Relaxed point defects in NiTa2O6 (P42/mnm)

Each is one defect in a periodic cell, named by the atoms that it adds and removes. Nearby atoms may have rearranged, and its site needn't be the most stable one. Unless it was free, the lattice is the bulk crystal's, which may come from another functional.

One O vacancy (Ni12O71Ta24), relaxed in r2SCAN+U:
107
Lattice="4.7303 0 9.1141 4.7303 -9.4607 0 14.191 -9.4607 -9.1141" pbc="T T T"
Ta 16.574 -16.541 -7.645
O 17.934 -17.977 -7.542
O 15.131 -10.438 -7.542
O 15.59 -12.788 -6.156
O 12.77 -10.878 -6.16
O 17.508 -15.605 -6.147
Ta 14.19 -14.199 -6.106
Ta 14.175 -9.47 -6.111
O 10.866 -8.047 -6.148
O 15.081 -15.09 -4.564
O 13.283 -13.293 -4.567
O 18.005 -13.286 -4.571
Ni 11.824 -11.826 -4.569
Ni 16.547 -11.82 -4.564
O 10.357 -10.365 -4.565
O 15.083 -10.36 -4.571
O 13.285 -8.565 -4.57
Ni 11.819 -7.098 -4.571
O 20.333 -17.5 -2.999
O 17.518 -15.592 -2.971
Ta 14.175 -14.19 -3.033
Ta 18.917 -14.177 -3.044
O 10.86 -12.788 -2.969
O 15.586 -12.783 -2.972
O 12.779 -10.87 -2.983
O 17.515 -10.856 -2.969
Ta 9.45 -9.468 -3.037
Ta 14.168 -9.477 -3.037
O 10.863 -8.06 -2.973
O 8.04 -6.128 -2.97
Ta 21.266 -16.577 -1.597
O 19.93 -15.124 -1.635
O 13.22 -13.223 -1.602
O 17.957 -13.232 -1.594
O 10.426 -10.425 -1.605
O 15.149 -10.409 -1.606
O 8.501 -8.504 -1.598
O 13.235 -8.496 -1.607
Ta 11.816 -7.09 -1.554
O 5.631 -5.74 -1.626
O 10.412 -5.69 -1.6
O 3.716 -3.821 -1.625
Ta 11.852 -11.792 -1.477
Ta 16.558 -11.824 -1.55
Ta 7.096 -7.106 -1.525
O 17.458 -15.658 -0.012
Ni 18.922 -14.191 -0.015
O 15.643 -12.727 -0.013
O 20.379 -12.728 -0.006
O 7.994 -10.938 -0.014
O 12.732 -10.917 0.005
O 17.44 -10.926 -0.006
Ni 9.459 -9.464 -0.013
Ni 14.196 -9.451 -0.011
O 6.19 -8.001 -0.009
O 10.929 -7.995 -0.012
O 15.649 -7.984 -0.018
O 3.276 -6.18 0.006
O 7.974 -6.19 -0.018
Ni 4.713 -4.737 -0.012
Ni 9.446 -4.735 -0.009
O 6.193 -3.259 -0.01
Ta 16.539 -11.844 1.526
Ta 11.83 -7.096 1.521
Ta 2.361 -2.361 1.535
O 19.873 -15.154 1.581
O 13.216 -13.24 1.589
O 17.95 -13.239 1.58
Ta 11.804 -11.827 1.588
O 10.412 -10.42 1.577
O 15.145 -10.422 1.579
O 8.502 -8.494 1.568
O 13.232 -8.5 1.58
Ta 7.072 -7.101 1.557
O 5.686 -5.679 1.578
O 10.41 -5.697 1.587
O 3.765 -3.768 1.586
O 6.102 -8.079 2.901
O 15.578 -12.797 2.967
O 12.789 -10.867 2.957
Ta 9.447 -9.438 3.006
Ta 14.227 -9.43 3.007
O 10.868 -8.058 2.953
O 8.045 -6.144 2.967
O 12.774 -6.135 2.963
Ta 4.701 -4.757 3.014
Ta 9.436 -4.75 3.008
O 6.122 -3.325 2.969
O 3.313 -1.394 2.955
O 10.359 -10.362 4.537
O 8.572 -8.555 4.545
O 5.626 -5.611 4.549
O 13.291 -8.565 4.55
Ni 11.819 -7.101 4.553
O 10.312 -5.666 4.572
O 8.522 -3.873 4.571
Ni 7.093 -2.365 4.557
Ni 7.135 -7.048 4.66
O 12.787 -10.876 6.148
Ta 9.481 -9.457 6.064
O 10.889 -8.078 6.13
Ta 9.516 -4.673 6.089
O 6.107 -3.295 6.129
O 8.518 -8.447 7.478
O 5.679 -0.957 7.523
Ta 7.071 -2.368 7.577
Ni 9.451 -9.455 9.1
